Relaxed structures from a DFT study of a Si dangling bond (backed by three N) near the interface of Si3N4 on the polar faces of Al0.25Ga0.75N

They can include metastable forms and reference structures, such as a clean host or a free molecule. Learned potentials proposed many of the starting structures, and made any amorphous part.

A periodic cell (Al20Ga55H20N146Si50, charge +1), relaxed in r2SCAN:
291
Lattice="11.4786 0 0 -0.4415 11.4701 0 -0.3003 -0.2072 23.7841" pbc="T T T"
N 10.163 1.226 0.471
N 0.049 6.651 0.532
N 6.893 2.33 0.561
N 9.211 4.446 0.679
N 0.75 3.529 0.842
N 6.13 4.959 0.756
N 5.251 8.044 0.848
N 2.128 8.914 0.823
N 10.542 9.7 0.804
N 4.295 11.089 0.763
N 1.603 0.42 0.927
N 3.791 2.692 0.868
N 3.101 5.798 0.925
N 8.291 7.404 0.905
N 7.442 10.522 0.966
Ga 8.767 2.572 1.222
Ga 6.491 0.376 1.299
Ga 10.136 7.874 1.319
Al 9.244 10.997 1.309
Al 0.39 1.693 1.357
Ga 10.978 4.905 1.404
Ga 7.841 5.604 1.443
Al 4.789 6.25 1.354
Ga 1.804 7.06 1.363
Al 0.823 10.19 1.4
Ga 3.318 0.872 1.453
Ga 2.55 4.108 1.461
Ga 6.974 8.685 1.499
Ga 3.909 9.324 1.481
Ga 5.512 3.254 1.627
N 8.753 2.532 3.204
N 9.219 10.959 3.215
N 6.518 0.293 3.258
N 0.345 1.772 3.267
N 10.962 4.862 3.31
N 4.834 6.34 3.317
N 10.1 7.859 3.276
N 0.852 10.087 3.309
N 3.468 0.966 3.388
N 2.569 4.07 3.406
N 7.822 5.573 3.364
N 1.739 7.126 3.355
N 6.939 8.653 3.408
N 3.899 9.34 3.398
N 5.634 3.333 3.475
Ga 1.661 0.449 3.931
Ga 10.084 1.26 3.93
Ga 9.195 4.314 3.943
Al 3.05 5.847 3.91
Ga 10.538 9.663 3.923
Ga 7.436 10.476 3.924
Ga 7 2.03 3.978
Ga 3.843 2.753 4.048
Ga 0.794 3.535 3.974
Al 6.087 5.106 3.994
Ga -0.032 6.63 3.988
Ga 8.326 7.378 3.962
Al 5.215 8.091 3.986
Al 2.134 8.871 3.986
Ga 4.346 11.168 4.004
N 2.999 5.858 5.837
N 1.684 0.471 5.892
N 10.086 1.248 5.876
N 6.985 1.971 5.914
N 0.769 3.558 5.92
N 9.245 4.312 5.887
N 6.102 5.065 5.867
N -0.035 6.575 5.934
N 8.329 7.382 5.895
N 5.188 8.142 5.866
N 2.161 8.868 5.884
N 10.527 9.668 5.869
N 7.405 10.483 5.879
N 3.879 2.76 5.962
N 4.374 11.147 5.955
Al 6.541 0.224 6.539
Ga 8.762 2.517 6.525
Ga 5.66 3.28 6.545
Ga 2.557 4.074 6.54
Al 10.977 4.818 6.521
Ga 7.872 5.58 6.498
Ga 4.767 6.341 6.524
Al 1.72 7.11 6.488
Ga 10.107 7.89 6.528
Ga 6.969 8.665 6.49
Al 3.893 9.379 6.509
Ga 9.198 10.933 6.528
Ga 3.446 0.965 6.574
Ga 0.377 1.751 6.562
Ga 0.824 10.154 6.551
N 6.532 0.224 8.433
N 10.987 4.801 8.414
N 7.826 5.565 8.428
N 1.724 7.106 8.376
N 6.942 8.639 8.432
N 3.921 9.341 8.399
N 3.419 1.006 8.528
N 0.413 1.709 8.527
N 8.755 2.513 8.457
N 5.628 3.294 8.494
N 2.605 4.019 8.491
N 4.823 6.328 8.476
N 10.102 7.921 8.466
N 0.842 10.199 8.519
N 9.205 10.925 8.479
Ga 9.197 4.324 9.035
Ga -0.042 6.613 9.027
Ga 8.311 7.373 9.014
Al 5.22 8.103 9.029
Ga 10.084 1.242 9.113
Ga 6.977 2.006 9.099
Al 3.894 2.765 9.108
Ga 0.835 3.526 9.14
Al 6.105 5.045 9.054
Ga 3.017 5.827 9.099
Ga 2.153 8.866 9.112
Ga 7.425 10.416 9.086
Ga 4.306 11.139 9.073
Al 1.713 0.46 9.174
Ga 10.553 9.702 9.188
N 6.127 5.006 10.944
N -0.019 6.647 10.948
N 8.341 7.387 10.921
N 5.21 8.093 10.915
N 3.9 2.769 11.005
N 9.192 4.316 10.954
N 2.963 5.846 11.043
N 7.43 10.415 11.043
N 4.261 11.053 11.008
N 1.685 0.459 11.097
N 10.067 1.298 11.054
N 7.037 1.984 11.065
N 0.815 3.499 11.135
N 2.179 8.81 11.079
N 10.556 9.759 11.206
Ga 10.965 4.872 11.53
Ga 6.464 0.169 11.593
Al 8.784 2.581 11.582
Ga 5.668 3.234 11.636
Ga 7.859 5.625 11.585
Ga 4.782 6.277 11.56
Ga 10.097 7.905 11.605
Ga 6.982 8.6 11.568
Al 3.927 9.271 11.613
Ga 3.475 0.973 11.715
Al 0.349 1.71 11.66
Al 1.667 7.075 11.679
Ga 2.602 4.062 11.79
Ga 9.129 11.028 11.761
Ga 0.943 10.12 11.87
H 0.226 1.507 13.237
H 3.731 1.127 13.294
N 6.094 -0.001 13.424
N 8.942 2.941 13.389
N 10.793 5.198 13.456
N 8.074 5.768 13.498
N 5.005 6.106 13.457
N 9.992 7.816 13.498
N 6.979 8.28 13.453
N 1.393 7.15 13.552
N 4.058 8.69 13.561
N 5.577 3.139 13.729
N 2.952 4.27 13.665
N 9.022 -0.008 13.804
N 1.579 9.832 13.817
H 6.55 3.389 13.946
H -0.016 4.531 13.874
Si 9.146 4.562 13.937
Si 8.395 7.411 14.007
Si 5.488 7.614 14.046
H 4.262 9.625 13.954
Si -0.214 6.837 14.119
Si 4.557 4.652 14.217
H 0.442 2.65 14.3
Si 2.384 8.34 14.319
Si 5.602 1.336 14.446
H 9.323 10.967 14.354
Si 6.958 11.175 14.486
Si 8.837 1.716 14.569
N 0.55 3.385 15.012
N 7.258 1.377 15.149
Si 2.174 3.89 15.128
Si 0.9 10.605 15.11
N 1.529 0.806 15.393
N 10.672 10.646 15.531
N 9.199 4.316 15.606
N 3.373 2.733 15.72
N 8.464 7.844 15.717
N 4.658 0.455 15.775
N 10.091 1.831 15.777
N 5.688 7.643 15.759
N 6.59 10.165 15.79
N -0.385 6.778 15.874
Si 10.612 3.453 16.032
N 4.713 4.83 15.951
N 2.809 8.035 16.013
Si -0.101 0.805 16.139
Si 3.028 1.173 16.157
H 9.036 5.109 16.212
N 1.953 5.24 16.262
Si 7.036 8.575 16.295
N 1.286 10.017 16.749
Si 4.546 3.34 16.846
Si 9.802 7.569 16.752
Si 4.374 7.915 16.757
Si 5.265 10.849 16.771
H 6.424 2.052 16.923
Si 0.5 5.741 17.009
Si 3.449 5.386 17.063
Si -0.366 10.189 17.147
Si 2.509 9.155 17.446
N 4.247 9.564 17.395
N 11.067 4.199 17.478
N 5.707 2.359 17.588
H 6.8 6.022 17.724
N 2.621 1.347 17.816
N 10.304 8.903 17.791
N -0.142 0.307 17.864
N 6.859 0.103 18.027
N 9.39 6.422 17.953
N 4.063 6.689 17.967
N 7.087 8.747 18.012
N 3.51 3.999 18.072
H 2.051 0.614 18.212
N 0.605 6.731 18.45
H 8.773 2.124 18.455
Si 7.925 5.978 18.671
Si 7.377 10.342 18.727
Si 2.672 2.738 18.809
Si 10.068 3.873 18.92
Si 5.933 1.255 18.995
N 9.635 2.192 18.994
N 8.355 4.421 19.238
Si 10.565 6.503 19.229
N 2.107 8.836 19.182
Si 10.362 0.67 19.272
N 8.979 10.657 19.353
Si 10.112 9.286 19.489
Si 6.5 8.113 19.575
Si 4.281 6.257 19.692
N 4.972 -0.052 19.813
N 1.272 3.02 19.818
Si 1.611 7.256 19.79
N 10.924 4.971 19.947
N 3.756 2.344 20.066
N 5.431 4.893 20.084
N 2.566 5.845 20.138
N 7.496 6.854 20.125
N 4.897 7.907 20.139
N 6.392 2.442 20.236
N 9.901 7.765 20.175
N 6.631 9.749 20.168
Si 7.11 4.009 20.315
N 2.139 0.305 20.364
N -0.03 9.878 20.45
Si 1.712 10.048 20.423
Si 1.12 4.648 20.468
Si 3.763 0.749 20.65
Si 4.772 9.717 20.644
Si 4.903 3.363 20.663
Si 1.129 1.59 20.902
N 10.991 0.928 21
H -0.389 10.688 20.969
Si 8.697 7.382 21.324
N 0.709 7.367 21.414
H 0.169 8.232 21.368
N 3.127 9.826 21.52
Si 7.252 10.091 21.761
H 7.555 0.917 21.872
N 8.364 0.295 21.968
N 7.44 4.088 22.088
N 0.785 4.832 22.189
N 9.546 6.024 22.214
N 8.213 8.76 22.182
N 4.024 0.869 22.344
N 5.519 10.13 22.255
Si 9.81 1.261 22.351
N 1.683 2.294 22.397
N 10.161 3.029 22.384
N 4.658 3.445 22.367
Si -0.15 6.247 22.496
Si 9.038 4.391 22.685
Si 4.016 10.77 22.789
Si 3.408 2.337 22.922
Si 0.398 3.352 22.902
Si 6.157 3.632 23.194
H 4.977 7.935 23.612
H 1.896 8.68 23.585
H 10.188 9.464 23.564
H 7.939 7.334 23.674
H 7 10.188 23.759

A periodic cell (Al20Ga55H20N146Si50, charge +1), relaxed in HSE06:
291
Lattice="11.4786 0 0 -0.4415 11.4701 0 -0.3003 -0.2072 23.7841" pbc="T T T"
N 10.165 1.224 0.471
N 0.048 6.649 0.527
N 6.896 2.332 0.567
N 9.212 4.445 0.678
N 0.753 3.527 0.841
N 6.131 4.954 0.758
N 2.128 8.914 0.834
N 10.545 9.699 0.817
N 4.3 11.084 0.758
N 1.606 0.418 0.943
N 3.795 2.691 0.867
N 3.103 5.798 0.946
N 8.294 7.404 0.908
N 5.253 8.043 0.858
N 7.447 10.52 0.97
Ga 8.77 2.572 1.222
Ga 6.494 0.371 1.298
Ga 10.138 7.873 1.325
Al 9.248 10.997 1.32
Al 0.393 1.691 1.361
Ga 10.981 4.903 1.399
Ga 7.841 5.603 1.441
Al 4.791 6.248 1.364
Ga 1.803 7.061 1.366
Al 0.825 10.19 1.416
Ga 3.325 0.871 1.453
Ga 2.552 4.103 1.464
Ga 6.977 8.682 1.505
Ga 3.91 9.321 1.486
Ga 5.514 3.258 1.628
N 8.755 2.53 3.204
N 9.221 10.957 3.224
N 6.52 0.291 3.259
N 0.346 1.772 3.271
N 10.963 4.861 3.307
N 4.838 6.338 3.324
N 10.101 7.855 3.282
N 0.854 10.085 3.321
N 3.474 0.964 3.389
N 2.571 4.066 3.409
N 7.824 5.571 3.364
N 1.738 7.124 3.358
N 6.941 8.652 3.413
N 3.902 9.339 3.404
N 5.636 3.331 3.477
Ga 1.666 0.449 3.93
Ga 10.086 1.26 3.932
Ga 9.198 4.311 3.944
Al 3.051 5.845 3.909
Ga 10.54 9.659 3.929
Ga 7.436 10.475 3.929
Ga 7.002 2.028 3.979
Ga 0.795 3.536 3.975
Al 6.091 5.102 3.998
Ga -0.031 6.626 3.992
Ga 8.327 7.374 3.967
Al 5.217 8.089 3.99
Al 2.139 8.867 3.991
Ga 4.349 11.166 4.008
Ga 3.847 2.752 4.051
N 3.002 5.854 5.838
N 1.687 0.469 5.893
N 10.088 1.245 5.879
N 6.987 1.968 5.915
N 0.771 3.555 5.922
N 9.246 4.309 5.888
N 6.105 5.062 5.87
N -0.033 6.572 5.937
N 8.33 7.379 5.9
N 5.192 8.138 5.87
N 2.163 8.865 5.889
N 10.528 9.665 5.875
N 7.407 10.479 5.883
N 3.88 2.757 5.964
N 4.376 11.144 5.958
Al 6.543 0.221 6.543
Ga 8.765 2.514 6.527
Ga 5.661 3.277 6.547
Ga 2.559 4.072 6.54
Al 10.979 4.814 6.524
Ga 7.874 5.577 6.501
Ga 4.769 6.339 6.524
Al 1.723 7.105 6.489
Ga 10.109 7.886 6.533
Ga 6.97 8.662 6.493
Al 3.897 9.375 6.511
Ga 9.2 10.93 6.532
Ga 3.447 0.962 6.577
Ga 0.379 1.748 6.562
Ga 0.826 10.152 6.551
N 6.534 0.221 8.437
N 10.988 4.796 8.416
N 7.828 5.561 8.431
N 1.726 7.1 8.377
N 6.944 8.636 8.436
N 3.923 9.336 8.401
N 3.422 1.001 8.529
N 0.414 1.705 8.526
N 8.756 2.509 8.458
N 5.63 3.291 8.495
N 2.607 4.016 8.491
N 4.824 6.324 8.476
N 10.103 7.917 8.47
N 0.843 10.194 8.518
N 9.206 10.921 8.482
Ga 9.198 4.318 9.036
Ga -0.04 6.609 9.027
Ga 8.311 7.368 9.018
Al 5.222 8.098 9.03
Ga 10.086 1.238 9.113
Ga 6.979 2.004 9.1
Al 3.894 2.763 9.109
Ga 0.839 3.521 9.138
Al 6.106 5.041 9.056
Ga 3.019 5.823 9.1
Ga 2.155 8.862 9.109
Ga 7.426 10.413 9.089
Ga 4.309 11.134 9.073
Al 1.714 0.456 9.172
Ga 10.555 9.698 9.19
N 6.128 5.001 10.946
N -0.019 6.642 10.949
N 8.341 7.381 10.925
N 5.212 8.086 10.917
N 3.902 2.765 11.006
N 9.195 4.312 10.956
N 2.964 5.843 11.044
N 7.431 10.41 11.049
N 4.265 11.045 11.009
N 1.686 0.452 11.092
N 10.068 1.293 11.053
N 7.037 1.98 11.065
N 0.818 3.496 11.13
N 2.178 8.806 11.076
N 10.556 9.754 11.208
Ga 10.968 4.865 11.531
Ga 6.465 0.166 11.598
Al 8.786 2.577 11.581
Ga 5.668 3.229 11.634
Ga 7.861 5.619 11.585
Ga 4.783 6.27 11.563
Ga 10.097 7.899 11.607
Ga 6.982 8.594 11.571
Al 3.926 9.262 11.608
Ga 3.474 0.966 11.709
Al 0.353 1.707 11.651
Al 1.667 7.072 11.679
Ga 2.603 4.057 11.79
Ga 9.131 11.025 11.759
Ga 0.943 10.116 11.867
H 0.237 1.502 13.23
H 3.712 1.117 13.292
N 6.1 0.014 13.43
N 8.945 2.936 13.388
N 10.799 5.19 13.457
N 8.079 5.758 13.498
N 5.01 6.093 13.46
N 9.989 7.803 13.499
N 6.977 8.266 13.456
N 1.388 7.151 13.553
N 4.056 8.678 13.559
N 5.575 3.13 13.738
N 2.951 4.268 13.669
N 9.024 -0.004 13.811
N 1.579 9.828 13.817
H -0.015 4.525 13.879
Si 9.154 4.556 13.933
H 4.263 9.61 13.95
H 6.545 3.385 13.951
Si 8.394 7.398 14.009
Si 5.487 7.602 14.046
Si -0.218 6.83 14.118
Si 4.552 4.642 14.223
H 0.454 2.643 14.314
Si 2.383 8.339 14.318
H 9.323 10.974 14.361
Si 5.614 1.345 14.458
Si 6.96 11.183 14.493
Si 8.845 1.717 14.572
N 0.558 3.382 15.02
Si 2.178 3.895 15.135
Si 0.907 10.603 15.113
N 7.267 1.379 15.159
N 1.537 0.803 15.4
N 10.681 10.649 15.531
N 9.205 4.307 15.6
N 3.376 2.737 15.722
N 8.462 7.837 15.717
N 4.666 0.467 15.777
N 10.103 1.83 15.775
N 5.688 7.641 15.758
N 6.591 10.166 15.79
N -0.39 6.771 15.872
Si 10.617 3.452 16.031
N 4.705 4.829 15.956
N 2.811 8.033 16.012
Si -0.09 0.803 16.14
Si 3.035 1.177 16.161
H 9.037 5.096 16.207
N 1.949 5.239 16.27
Si 7.034 8.574 16.289
N 1.288 10.014 16.748
Si 9.802 7.563 16.751
Si 4.376 7.916 16.755
Si 5.269 10.851 16.771
H 6.413 2.042 16.926
Si 4.541 3.34 16.852
Si 0.49 5.738 17.011
Si 3.444 5.386 17.066
Si -0.362 10.188 17.146
Si 2.511 9.15 17.44
N 4.245 9.565 17.385
N 11.062 4.204 17.478
N 5.698 2.353 17.59
H 6.8 6.028 17.731
N 2.624 1.353 17.817
N 10.304 8.9 17.785
N -0.138 0.303 17.863
N 6.849 0.103 18.029
N 9.394 6.418 17.956
N 4.061 6.691 17.966
N 7.085 8.749 18.009
N 3.513 4.003 18.08
H 2.054 0.62 18.211
N 0.603 6.731 18.447
H 8.776 2.128 18.475
Si 7.929 5.98 18.675
Si 7.373 10.343 18.722
Si 2.68 2.737 18.816
Si 10.07 3.879 18.919
Si 5.922 1.257 18.996
N 9.648 2.197 18.993
N 8.359 4.424 19.244
Si 10.568 6.506 19.232
N 2.111 8.833 19.176
Si 10.369 0.671 19.272
N 8.979 10.659 19.343
Si 10.111 9.289 19.479
Si 6.501 8.113 19.57
Si 4.281 6.257 19.687
N 4.975 -0.055 19.815
N 1.281 3.025 19.822
Si 1.61 7.254 19.782
N 10.93 4.974 19.947
N 3.764 2.336 20.069
N 5.432 4.892 20.091
N 2.566 5.847 20.134
N 7.496 6.854 20.125
N 4.899 7.909 20.131
N 6.394 2.447 20.232
N 9.897 7.771 20.173
N 6.632 9.749 20.163
Si 7.108 4.017 20.317
N 2.139 0.305 20.358
N -0.026 9.88 20.433
Si 1.716 10.047 20.411
Si 1.125 4.654 20.468
Si 4.775 9.72 20.638
Si 3.764 0.739 20.654
Si 4.909 3.357 20.666
Si 1.136 1.594 20.9
N 10.998 0.928 21
H -0.382 10.689 20.953
Si 8.694 7.381 21.321
H 0.155 8.219 21.341
N 0.699 7.359 21.395
N 3.132 9.836 21.507
H 7.577 0.912 21.831
Si 7.255 10.085 21.756
N 8.373 0.286 21.97
N 7.442 4.081 22.09
N 0.785 4.83 22.188
N 9.544 6.021 22.21
N 8.205 8.752 22.183
N 5.521 10.126 22.247
N 4.02 0.864 22.347
Si 9.818 1.255 22.355
N 1.687 2.294 22.397
N 10.164 3.023 22.389
N 4.667 3.435 22.369
Si -0.156 6.241 22.487
Si 9.04 4.387 22.685
Si 4.021 10.767 22.783
Si 3.413 2.334 22.921
Si 0.4 3.348 22.901
Si 6.165 3.621 23.198
H 4.979 7.927 23.625
H 1.89 8.69 23.597
H 10.197 9.471 23.579
H 7.946 7.341 23.68
H 7.028 10.186 23.762

A periodic cell (Al20Ga55H20N146Si50, net moment 1 μB), relaxed in HSE06:
291
Lattice="11.4786 0 0 -0.4415 11.4701 0 -0.3003 -0.2072 23.7841" pbc="T T T"
H 7.293 10.321 0.019
N 10.198 1.203 0.473
N 0.039 6.634 0.533
N 9.175 4.411 0.675
N 6.991 1.983 0.798
N 3.829 2.714 0.832
N 0.751 3.524 0.836
N 6.088 5.037 0.757
N 2.122 8.902 0.844
N 10.562 9.684 0.827
N 4.305 11.077 0.769
N 8.306 7.376 0.917
N 5.244 8.044 0.906
N 1.636 0.418 0.957
N 3.096 5.808 0.962
N 7.47 10.424 1.005
Ga 8.742 2.501 1.241
Ga 10.14 7.861 1.332
Al 9.251 10.972 1.318
Ga 6.537 0.277 1.421
Ga 3.362 0.893 1.437
Al 0.405 1.68 1.356
Ga 5.684 3.193 1.39
Ga 10.952 4.874 1.393
Ga 7.834 5.578 1.436
Al 4.761 6.273 1.446
Ga 1.786 7.053 1.374
Al 0.838 10.191 1.423
Ga 2.578 4.096 1.457
Ga 6.986 8.633 1.54
Ga 3.901 9.33 1.492
N 9.227 10.939 3.235
N 0.357 1.758 3.272
N 8.791 2.517 3.25
N 10.963 4.848 3.306
N 10.102 7.843 3.292
N 0.861 10.077 3.33
N 6.526 0.206 3.369
N 3.493 0.955 3.382
N 5.66 3.323 3.352
N 2.574 4.055 3.404
N 7.825 5.549 3.361
N 4.825 6.331 3.369
N 1.731 7.114 3.37
N 6.947 8.615 3.449
N 3.897 9.322 3.418
Ga 1.686 0.448 3.916
Ga 10.097 1.244 3.94
Ga 6.997 2.015 3.924
Ga 9.202 4.288 3.947
Al 3.041 5.831 3.916
Ga 10.546 9.648 3.93
Ga 3.903 2.756 3.986
Ga 0.802 3.522 3.964
Al 6.087 5.057 3.969
Ga -0.034 6.609 3.991
Ga 8.329 7.343 3.975
Al 5.215 8.079 4.012
Al 2.139 8.855 3.996
Ga 7.452 10.436 3.967
Ga 4.345 11.144 4.033
N 2.999 5.843 5.846
N 1.694 0.461 5.89
N 10.096 1.227 5.893
N 6.987 1.959 5.898
N 3.895 2.751 5.928
N 0.774 3.544 5.918
N 9.251 4.3 5.898
N 6.107 5.043 5.856
N -0.032 6.559 5.941
N 8.335 7.36 5.911
N 5.192 8.129 5.891
N 2.164 8.852 5.898
N 10.535 9.651 5.882
N 7.422 10.455 5.92
N 4.368 11.129 5.984
Al 6.548 0.213 6.529
Ga 8.761 2.499 6.51
Ga 5.668 3.259 6.53
Ga 2.569 4.052 6.519
Al 10.982 4.801 6.522
Ga 7.873 5.558 6.495
Ga 4.773 6.32 6.513
Al 1.722 7.093 6.489
Ga 10.112 7.873 6.532
Ga 6.975 8.644 6.503
Al 3.895 9.364 6.522
Ga 0.831 10.146 6.546
Ga 9.21 10.917 6.542
Ga 3.453 0.964 6.562
Ga 0.385 1.738 6.555
N 6.537 0.215 8.434
N 10.991 4.789 8.418
N 7.827 5.552 8.431
N 1.726 7.094 8.38
N 6.945 8.625 8.447
N 3.922 9.328 8.412
N 3.423 1 8.524
N 0.417 1.699 8.526
N 8.757 2.501 8.453
N 5.631 3.283 8.489
N 2.611 4.007 8.48
N 4.827 6.314 8.473
N 10.105 7.909 8.474
N 0.846 10.189 8.519
N 9.211 10.913 8.494
Ga 9.198 4.309 9.027
Al 6.106 5.032 9.05
Ga -0.039 6.602 9.024
Ga 8.313 7.358 9.015
Al 5.223 8.088 9.027
Ga 10.087 1.235 9.107
Ga 6.981 1.998 9.09
Al 3.897 2.757 9.101
Ga 0.843 3.515 9.129
Ga 3.022 5.814 9.089
Ga 2.154 8.856 9.107
Ga 7.426 10.407 9.084
Ga 4.311 11.132 9.063
Al 1.717 0.452 9.165
Ga 10.559 9.692 9.189
N 6.127 4.999 10.944
N -0.019 6.64 10.948
N 8.342 7.379 10.924
N 5.211 8.083 10.916
N 3.902 2.764 11.001
N 9.195 4.311 10.951
N 2.964 5.84 11.037
N 7.43 10.409 11.047
N 4.265 11.045 11.004
N 1.686 0.45 11.088
N 10.068 1.294 11.05
N 7.037 1.979 11.061
N 0.82 3.496 11.126
N 2.177 8.805 11.076
N 10.556 9.752 11.209
Ga 10.968 4.864 11.524
Ga 6.465 0.166 11.592
Al 0.353 1.707 11.644
Al 8.786 2.577 11.575
Ga 5.668 3.227 11.627
Ga 7.86 5.617 11.581
Ga 4.782 6.269 11.557
Ga 10.097 7.897 11.602
Ga 6.982 8.593 11.564
Al 3.925 9.262 11.6
Ga 3.475 0.965 11.703
Al 1.668 7.07 11.675
Ga 2.604 4.057 11.781
Ga 9.13 11.025 11.752
Ga 0.942 10.115 11.864
H 0.237 1.508 13.223
H 3.707 1.119 13.285
N 6.097 0.024 13.426
N 8.942 2.944 13.382
N 10.796 5.197 13.452
N 8.076 5.765 13.495
N 5.009 6.101 13.455
N 1.387 7.154 13.548
N 9.986 7.809 13.495
N 6.975 8.273 13.451
N 4.053 8.685 13.554
N 5.571 3.137 13.733
N 2.948 4.279 13.659
N 9.02 0.004 13.807
N 1.571 9.83 13.815
H 6.541 3.392 13.945
H -0.018 4.533 13.875
Si 9.152 4.563 13.928
H 4.259 9.617 13.944
Si 8.39 7.407 14.007
Si 5.484 7.611 14.042
Si -0.22 6.838 14.114
Si 4.548 4.651 14.216
H 0.453 2.651 14.306
Si 2.379 8.345 14.314
H 9.318 10.982 14.359
Si 5.612 1.353 14.456
Si 6.956 11.194 14.489
Si 8.843 1.726 14.566
N 0.556 3.391 15.009
Si 2.175 3.908 15.126
Si 0.898 10.605 15.11
N 7.264 1.39 15.152
N 1.529 0.806 15.38
N 10.674 10.654 15.53
N 9.205 4.316 15.595
N 3.369 2.747 15.709
N 8.459 7.853 15.713
N 4.661 0.478 15.77
N 10.103 1.84 15.765
N 5.684 7.657 15.753
N 6.586 10.181 15.788
N 4.698 4.84 15.948
N -0.39 6.788 15.866
Si 10.618 3.46 16.024
N 2.805 8.047 16.007
Si -0.095 0.81 16.135
Si 3.025 1.186 16.143
H 9.041 5.106 16.202
N 1.944 5.255 16.257
Si 7.03 8.591 16.29
Si 9.802 7.583 16.747
Si 4.37 7.933 16.748
N 1.281 10.023 16.748
Si 4.532 3.35 16.842
Si 5.267 10.87 16.776
H 6.413 2.06 16.926
Si 0.487 5.753 17.006
Si 3.438 5.4 17.059
Si -0.369 10.201 17.149
Si 2.506 9.164 17.445
N 4.238 9.581 17.376
N 11.065 4.216 17.467
N 5.687 2.365 17.579
H 6.806 6.054 17.698
N 2.588 1.363 17.788
N 10.295 8.917 17.787
N -0.147 0.316 17.859
N 9.399 6.433 17.942
N 6.838 0.125 18.032
N 4.052 6.708 17.956
N 7.075 8.773 18.005
N 3.499 4.012 18.065
H 2.027 0.629 18.189
N 0.6 6.75 18.439
H 8.746 2.146 18.518
Si 7.928 5.998 18.65
Si 7.363 10.365 18.73
Si 2.675 2.736 18.797
Si 10.06 3.894 18.904
Si 5.897 1.285 19.009
N 9.649 2.213 18.976
N 8.353 4.433 19.196
Si 10.565 6.516 19.227
N 2.107 8.848 19.183
Si 10.362 0.688 19.274
N 8.973 10.676 19.351
Si 10.104 9.3 19.486
Si 6.498 8.129 19.569
Si 4.268 6.288 19.681
N 4.978 -0.062 19.811
N 1.304 3.036 19.828
Si 1.598 7.27 19.786
N 10.93 4.981 19.932
N 3.82 2.294 19.975
N 5.42 4.92 20.058
N 2.559 5.867 20.127
N 7.496 6.866 20.099
N 4.892 7.932 20.125
N 6.395 2.49 20.222
N 9.894 7.778 20.169
N 6.638 9.758 20.17
Si 7.109 4.054 20.295
N 2.136 0.323 20.358
N -0.029 9.893 20.435
Si 1.716 10.066 20.422
Si 1.124 4.663 20.469
Si 4.893 3.369 20.617
Si 3.769 0.733 20.654
Si 4.782 9.745 20.652
Si 1.126 1.603 20.904
N 10.987 0.938 20.996
H -0.386 10.705 20.951
Si 8.689 7.377 21.319
H 0.145 8.224 21.348
N 0.693 7.366 21.399
N 3.138 9.892 21.517
Si 7.261 10.094 21.767
N 8.374 0.278 22.02
N 7.354 4.317 22.029
N 0.771 4.83 22.183
N 9.544 6.031 22.212
N 8.199 8.745 22.175
H 7.569 0.826 22.339
N 4.062 0.939 22.332
N 4.502 3.634 22.271
N 5.53 10.153 22.253
Si 9.811 1.255 22.376
N 1.663 2.296 22.395
N 10.111 3.034 22.383
Si -0.169 6.241 22.493
Si 8.962 4.405 22.686
Si 5.754 4.765 22.775
Si 4.05 10.828 22.804
Si 3.412 2.407 22.897
Si 0.367 3.35 22.896
H 1.889 8.682 23.608
H 10.214 9.459 23.589
H 7.951 7.33 23.692
H 4.976 7.883 23.67
